Relaxed structures from a DFT study of these cases:
- Pd in place of one Ni atom 0.3 Å below the Ni/Si-terminated NiSi(111) surface; axes b < a < c
- Pd in place of one Ni atom 0.5 Å below the Ni/Si-terminated NiSi(111) surface; axes b < a < c
- Pd in place of one Ni atom 1.7 Å below the Ni/Si-terminated NiSi(111) surface; axes b < a < c
- Pd in place of one Ni atom 4.0 Å below the Ni/Si-terminated NiSi(111) surface; axes b < a < c

They can include metastable forms, forms that only their symmetry keeps from distorting, and reference structures, such as a clean host or a free molecule. Many lattices were held, and may come from another functional. Learned potentials proposed many of the starting structures, and made any amorphous part.

A slab (35 Ni, 1 Pd and 40 Si atoms), relaxed in rev-vdW-DF2 with the first 26 atoms held:
76
Lattice="10.154 0 0 -0.47 7.5943 0 0 0 24.3" pbc="T T F"
Si 8.977 0.833 5.5
Si 3.665 4.63 5.5
Ni 1.128 0.699 5.714
Ni 5.97 4.496 5.714
Si 5.958 2.223 5.849
Si 0.646 6.02 5.849
Si 3.379 1.497 5.925
Si 8.221 5.294 5.925
Ni 8.209 3.022 6.06
Ni 2.897 6.819 6.06
Si 0.36 2.887 6.274
Si 5.202 6.684 6.274
Ni 7.278 0.711 7.01
Ni 1.966 4.508 7.01
Ni 4.285 3.147 7.279
Ni 9.127 6.944 7.279
Si 1.049 0.97 8.015
Si 5.891 4.768 8.015
Ni 3.354 0.836 8.229
Ni 8.196 4.633 8.229
Si 5.605 1.635 8.44
Si 8.184 2.361 8.365
Si 0.293 5.432 8.44
Si 2.872 6.158 8.365
Ni 0.281 3.159 8.575
Ni 5.123 6.956 8.575
Si 2.585 3.021 8.772
Si 7.427 6.818 8.776
Ni 4.192 4.649 9.55
Ni 9.503 0.852 9.551
Ni 6.495 3.295 9.805
Ni 1.181 7.092 9.801
Si 3.244 1.138 10.522
Si 8.085 4.933 10.525
Ni 5.566 1.004 10.751
Ni 0.254 4.799 10.755
Si 7.817 1.776 10.947
Si 0.22 2.526 10.889
Si 2.504 5.576 10.944
Si 5.064 6.324 10.888
Ni 2.469 3.301 11.087
Ni 7.313 7.096 11.094
Si 4.786 3.178 11.317
Si 9.632 6.972 11.316
Ni 1.537 1.019 12.042
Ni 6.378 4.813 12.048
Ni 8.693 3.461 12.279
Ni 3.383 7.258 12.27
Si 5.447 1.29 13.072
Si 0.128 5.077 13.083
Ni 7.75 1.13 13.231
Ni 2.433 4.937 13.224
Si 2.408 2.674 13.41
Si 7.262 6.455 13.426
Si 9.984 1.95 13.489
Si 4.672 5.747 13.481
Ni 4.667 3.468 13.608
Ni 9.517 7.266 13.598
Si 6.994 3.304 13.778
Si 1.682 7.116 13.782
Ni 3.734 1.178 14.538
Ni 8.594 4.964 14.597
Ni 5.565 7.416 14.841
Ni 0.749 3.608 14.851
Si 7.677 1.263 15.643
Si 2.242 5.199 15.628
Ni 9.999 1.346 15.727
Ni 4.597 5.21 15.724
Si 2.066 2.083 16.035
Si 4.319 2.995 15.998
Si 6.914 5.988 16.039
Si 9.375 6.702 15.963
Ni 1.41 7.399 15.982
Pd 6.683 3.564 16.114
Si 3.668 7.208 16.246
Si 9.093 3.349 16.301

A slab (35 Ni, 1 Pd and 40 Si atoms), relaxed in rev-vdW-DF2 with the first 26 atoms held:
76
Lattice="10.154 0 0 -0.47 7.5943 0 0 0 24.3" pbc="T T F"
Si 8.977 0.833 5.5
Si 3.665 4.63 5.5
Ni 1.128 0.699 5.714
Ni 5.97 4.496 5.714
Si 5.958 2.223 5.849
Si 0.646 6.02 5.849
Si 3.379 1.497 5.925
Si 8.221 5.294 5.925
Ni 8.209 3.022 6.06
Ni 2.897 6.819 6.06
Si 0.36 2.887 6.274
Si 5.202 6.684 6.274
Ni 7.278 0.711 7.01
Ni 1.966 4.508 7.01
Ni 4.285 3.147 7.279
Ni 9.127 6.944 7.279
Si 1.049 0.97 8.015
Si 5.891 4.768 8.015
Ni 3.354 0.836 8.229
Ni 8.196 4.633 8.229
Si 5.605 1.635 8.44
Si 8.184 2.361 8.365
Si 0.293 5.432 8.44
Si 2.872 6.158 8.365
Ni 0.281 3.159 8.575
Ni 5.123 6.956 8.575
Si 2.584 3.021 8.776
Si 7.427 6.817 8.77
Ni 9.502 0.851 9.549
Ni 4.189 4.648 9.548
Ni 6.496 3.296 9.803
Ni 1.18 7.09 9.806
Si 3.234 1.139 10.527
Si 8.085 4.934 10.524
Ni 5.559 1.004 10.743
Ni 0.251 4.797 10.751
Si 7.815 1.776 10.948
Si 0.219 2.522 10.889
Si 2.503 5.571 10.943
Si 5.059 6.323 10.886
Ni 2.466 3.298 11.101
Ni 7.305 7.099 11.085
Si 4.787 3.18 11.31
Si 9.626 6.976 11.319
Ni 6.378 4.819 12.045
Ni 1.53 1.016 12.054
Ni 8.692 3.454 12.275
Ni 3.375 7.257 12.27
Si 5.438 1.286 13.064
Si 0.142 5.07 13.069
Ni 7.741 1.148 13.24
Ni 2.439 4.937 13.229
Si 2.38 2.674 13.438
Si 7.246 6.487 13.41
Si 9.979 1.951 13.513
Si 4.672 5.75 13.476
Ni 4.656 3.472 13.591
Ni 9.511 7.256 13.606
Si 6.978 3.317 13.78
Si 1.679 7.107 13.79
Ni 3.737 1.177 14.543
Ni 8.567 4.954 14.502
Ni 5.567 7.411 14.848
Ni 0.735 3.632 14.888
Si 7.426 1.455 15.648
Si 2.28 5.179 15.632
Ni 4.633 5.178 15.707
Pd 9.895 1.328 15.898
Si 4.491 2.944 15.959
Ni 6.676 3.646 15.968
Si 6.928 5.925 16.006
Si 9.465 6.517 15.969
Ni 1.462 7.387 15.995
Si 2.135 2.117 16.057
Si 3.703 7.182 16.243
Si 8.937 3.519 16.341

A slab (35 Ni, 1 Pd and 40 Si atoms), relaxed in rev-vdW-DF2 with the first 26 atoms held:
76
Lattice="10.154 0 0 -0.47 7.5943 0 0 0 24.3" pbc="T T F"
Si 8.977 0.833 5.5
Si 3.665 4.63 5.5
Ni 1.128 0.699 5.714
Ni 5.97 4.496 5.714
Si 5.958 2.223 5.849
Si 0.646 6.02 5.849
Si 3.379 1.497 5.925
Si 8.221 5.294 5.925
Ni 8.209 3.022 6.06
Ni 2.897 6.819 6.06
Si 0.36 2.887 6.274
Si 5.202 6.684 6.274
Ni 7.278 0.711 7.01
Ni 1.966 4.508 7.01
Ni 4.285 3.147 7.279
Ni 9.127 6.944 7.279
Si 1.049 0.97 8.015
Si 5.891 4.768 8.015
Ni 3.354 0.836 8.229
Ni 8.196 4.633 8.229
Si 5.605 1.635 8.44
Si 8.184 2.361 8.365
Si 0.293 5.432 8.44
Si 2.872 6.158 8.365
Ni 0.281 3.159 8.575
Ni 5.123 6.956 8.575
Si 2.585 3.02 8.771
Si 7.426 6.818 8.775
Ni 9.501 0.851 9.549
Ni 4.193 4.648 9.551
Ni 6.494 3.294 9.807
Ni 1.179 7.092 9.803
Si 3.24 1.139 10.528
Si 8.083 4.933 10.525
Ni 5.56 1.001 10.736
Ni 0.251 4.8 10.752
Si 0.221 2.523 10.886
Si 2.505 5.58 10.938
Si 5.064 6.322 10.89
Si 7.815 1.774 10.953
Ni 2.469 3.306 11.086
Ni 7.315 7.097 11.095
Si 4.788 3.18 11.33
Si 9.631 6.976 11.317
Ni 6.38 4.817 12.046
Ni 1.539 1.019 12.052
Ni 8.695 3.458 12.274
Ni 3.383 7.249 12.272
Si 5.515 1.281 13.038
Si 0.122 5.073 13.074
Ni 2.433 4.95 13.218
Ni 7.787 1.142 13.252
Si 2.362 2.721 13.404
Si 7.252 6.468 13.427
Si 10.002 1.956 13.495
Si 4.677 5.754 13.5
Ni 4.686 3.487 13.62
Ni 9.504 7.266 13.603
Si 7 3.321 13.795
Si 1.644 7.074 13.783
Pd 3.754 1.175 14.611
Ni 8.582 4.965 14.56
Ni 0.721 3.621 14.885
Ni 5.601 7.385 14.875
Si 2.26 5.186 15.623
Si 7.531 1.383 15.661
Ni 9.914 1.366 15.724
Ni 4.636 5.192 15.744
Ni 6.678 3.61 15.986
Si 6.922 5.895 16.023
Si 9.315 6.725 15.964
Ni 1.363 7.397 16.002
Si 1.987 2.141 16.141
Si 4.442 3.015 16.092
Si 8.944 3.361 16.247
Si 3.652 7.11 16.418

A slab (35 Ni, 1 Pd and 40 Si atoms), relaxed in rev-vdW-DF2 with the first 26 atoms held:
76
Lattice="10.154 0 0 -0.47 7.5943 0 0 0 24.3" pbc="T T F"
Si 8.977 0.833 5.5
Si 3.665 4.63 5.5
Ni 1.128 0.699 5.714
Ni 5.97 4.496 5.714
Si 5.958 2.223 5.849
Si 0.646 6.02 5.849
Si 3.379 1.497 5.925
Si 8.221 5.294 5.925
Ni 8.209 3.022 6.06
Ni 2.897 6.819 6.06
Si 0.36 2.887 6.274
Si 5.202 6.684 6.274
Ni 7.278 0.711 7.01
Ni 1.966 4.508 7.01
Ni 4.285 3.147 7.279
Ni 9.127 6.944 7.279
Si 1.049 0.97 8.015
Si 5.891 4.768 8.015
Ni 3.354 0.836 8.229
Ni 8.196 4.633 8.229
Si 5.605 1.635 8.44
Si 8.184 2.361 8.365
Si 0.293 5.432 8.44
Si 2.872 6.158 8.365
Ni 0.281 3.159 8.575
Ni 5.123 6.956 8.575
Si 2.589 3.025 8.782
Si 7.423 6.823 8.77
Ni 9.506 0.843 9.549
Ni 4.193 4.651 9.553
Ni 6.5 3.295 9.809
Ni 1.182 7.09 9.812
Si 3.247 1.134 10.526
Si 8.07 4.981 10.494
Ni 5.561 0.998 10.757
Si 0.297 2.501 10.843
Ni 0.273 4.809 10.759
Si 7.794 1.723 10.916
Si 5.055 6.322 10.895
Si 2.509 5.578 10.962
Ni 2.497 3.304 11.113
Ni 7.306 7.084 11.11
Si 4.805 3.174 11.322
Si 9.634 6.975 11.34
Ni 1.555 1.01 12.06
Ni 6.357 4.83 12.061
Pd 8.689 3.458 12.32
Ni 3.39 7.265 12.286
Si 5.454 1.278 13.092
Si 0.188 5.128 13.135
Ni 7.751 1.123 13.282
Ni 2.466 4.94 13.256
Si 2.406 2.672 13.441
Si 7.267 6.459 13.449
Si 4.687 5.762 13.505
Si -0.101 1.898 13.568
Ni 4.646 3.473 13.603
Ni 9.531 7.253 13.64
Si 1.713 7.123 13.816
Si 6.92 3.319 13.893
Ni 3.755 1.181 14.583
Ni 8.604 4.99 14.632
Ni 0.745 3.614 14.909
Ni 5.592 7.411 14.897
Si 7.573 1.384 15.685
Si 2.267 5.183 15.667
Ni 4.643 5.167 15.739
Ni 9.957 1.37 15.797
Si 4.512 2.932 15.981
Si 9.362 6.729 16.006
Ni 1.417 7.413 16.009
Si 2.093 2.108 16.056
Ni 6.725 3.615 16.078
Si 6.918 5.907 16.062
Si 8.997 3.373 16.301
Si 3.683 7.171 16.273
